Relaxed crystal structures

GdCuO3 (R-3c), relaxed in r2SCAN+U+rVV10:
{"group": "R-3c", "cell": {"a": 5.433, "c": 12.628}, "sites": [["Gd", "6a", 0, 0, 0.25], ["Cu", "6b", 0, 0, 0], ["O", "18e", 0.4188, 0, 0.25]]}

KGdCu2O4 (P4/mmm), relaxed in r2SCAN+U+rVV10:
{"group": "P4/mmm", "cell": {"a": 3.865, "c": 6.981}, "sites": [["Gd", "1a", 0, 0, 0], ["K", "1b", 0, 0, 0.5], ["Cu", "2h", 0.5, 0.5, 0.2272], ["O", "4i", 0, 0.5, 0.2077]]}

TlGd2CuO4 (P-3m1), relaxed in r2SCAN+U+rVV10:
{"group": "P-3m1", "cell": {"a": 3.554, "c": 12.082}, "sites": [["Cu", "1a", 0, 0, 0], ["Tl", "1b", 0, 0, 0.5], ["O", "2c", 0, 0, 0.1504], ["Gd", "2d", "1/3", "2/3", 0.2371], ["O", "2d", "2/3", "1/3", 0.3299]]}

RbGd2CuO4 (P-3m1), relaxed in r2SCAN+U+rVV10:
{"group": "P-3m1", "cell": {"a": 3.554, "c": 12.192}, "sites": [["Cu", "1a", 0, 0, 0], ["Rb", "1b", 0, 0, 0.5], ["O", "2c", 0, 0, 0.1491], ["Gd", "2d", "1/3", "2/3", 0.2346], ["O", "2d", "2/3", "1/3", 0.3298]]}

TlGd2CuO4 (P21/m), relaxed in r2SCAN+U+rVV10:
{"group": "P2_1/m", "cell": {"a": 6.092, "b": 3.538, "c": 12.622, "beta": 92.78}, "sites": [["Tl", "2e", 0.2313, 0.25, 0.4509], ["Gd", "2e", 0.6025, 0.25, 0.2461], ["Gd", "2e", 0.9017, 0.25, 0.7942], ["Cu", "2e", 0.3008, 0.25, 0.9931], ["O", "2e", 0.2666, 0.25, 0.8487], ["O", "2e", 0.2856, 0.25, 0.1366], ["O", "2e", 0.5911, 0.25, 0.6771], ["O", "2e", 0.9638, 0.25, 0.303]]}

CsGd3Cu2O6 (R-3m), relaxed in r2SCAN+U+rVV10:
{"group": "R-3m", "cell": {"a": 3.582, "c": 54.669}, "sites": [["Gd", "3a", 0, 0, 0], ["Cs", "3b", 0, 0, 0.5], ["O", "6c", 0, 0, 0.3523], ["Cu", "6c", 0, 0, 0.3855], ["O", "6c", 0, 0, 0.4187], ["Gd", "6c", 0, 0, 0.1042], ["O", "6c", 0, 0, 0.7919]]}

Cu2Si2O5 (P2/c), relaxed in r2SCAN+U+rVV10:
{"group": "P2/c", "cell": {"a": 7.181, "b": 4.743, "c": 15.38, "beta": 107.84}, "sites": [["Si", "4g", 0.5574, -0.0417, 0.1646], ["Si", "4g", 0.82, 0.4558, 0.1648], ["O", "4g", 0.3693, 0.87, 0.081], ["O", "4g", 0.8946, 0.5735, 0.0829], ["O", "4g", 0.6776, 0.1903, 0.126], ["O", "4g", 0.6998, 0.6907, 0.2028], ["O", "2f", 0.5, 0.0913, 0.25], ["O", "2e", 0, 0.347, 0.25], ["Cu", "4g", 0.1377, 0.703, 0.0823], ["Cu", "4g", 0.2282, 0.1474, 0.001]]}

Cu2Si2O5 (P2/c), relaxed in HSE06:
{"group": "P2/c", "cell": {"a": 7.113, "b": 4.938, "c": 17.866, "beta": 109.38}, "sites": [["Si", "4g", 0.5547, 0.1291, 0.1734], ["Si", "4g", 0.8163, 0.6253, 0.1734], ["O", "4g", 0.3576, 1.0456, 0.1013], ["O", "4g", 0.8951, 0.709, 0.1018], ["O", "4g", 0.663, 0.3751, 0.1441], ["O", "4g", 0.7056, 0.8746, 0.2005], ["O", "2f", 0.5, 0.2273, 0.25], ["O", "2e", 0, 0.5302, 0.25], ["Cu", "4g", 0.1304, 0.8739, 0.1049], ["Cu", "4g", 0.2407, 0.1768, 0]]}

Cu2Si5O11 (P2221), relaxed in r2SCAN+U+rVV10:
{"group": "P222_1", "cell": {"a": 7.21, "b": 15.655, "c": 4.803}, "sites": [["Cu", "2a", 0.229, 0, 0], ["Cu", "2c", 0, 0.8867, 0.25], ["Si", "2b", 0.374, 0.5, 0], ["Si", "4e", 0.1268, 0.3447, 1.0001], ["Si", "4e", 0.3715, 0.1876, 0.0012], ["O", "2c", 0, 0.381, 0.25], ["O", "2c", 0, 0.6927, 0.25], ["O", "2d", 0.5, 0.1508, 0.25], ["O", "2d", 0.5, 0.4631, 0.25], ["O", "2d", 0.5, 0.7773, 0.25], ["O", "4e", 0.2367, 0.1125, 0.8936], ["O", "4e", 0.2491, 0.4227, 0.8801], ["O", "4e", 0.253, 0.2679, 0.1187]]}

Cu2Si2O5 (I212121), relaxed in r2SCAN+U+rVV10:
{"group": "I2_12_12_1", "cell": {"a": 7.213, "b": 16.556, "c": 4.67}, "sites": [["Cu", "4a", 0.4818, 0, 0.25], ["Cu", "4b", 0.25, 0.106, 0], ["Si", "8d", 0.6204, 0.1761, 0.2505], ["O", "8d", 0.4921, 0.1052, 0.1237], ["O", "4b", 0.25, 0.6387, 0], ["O", "4b", 0.25, 0.2857, 0], ["O", "4c", 0, 0.25, 0.6178]]}
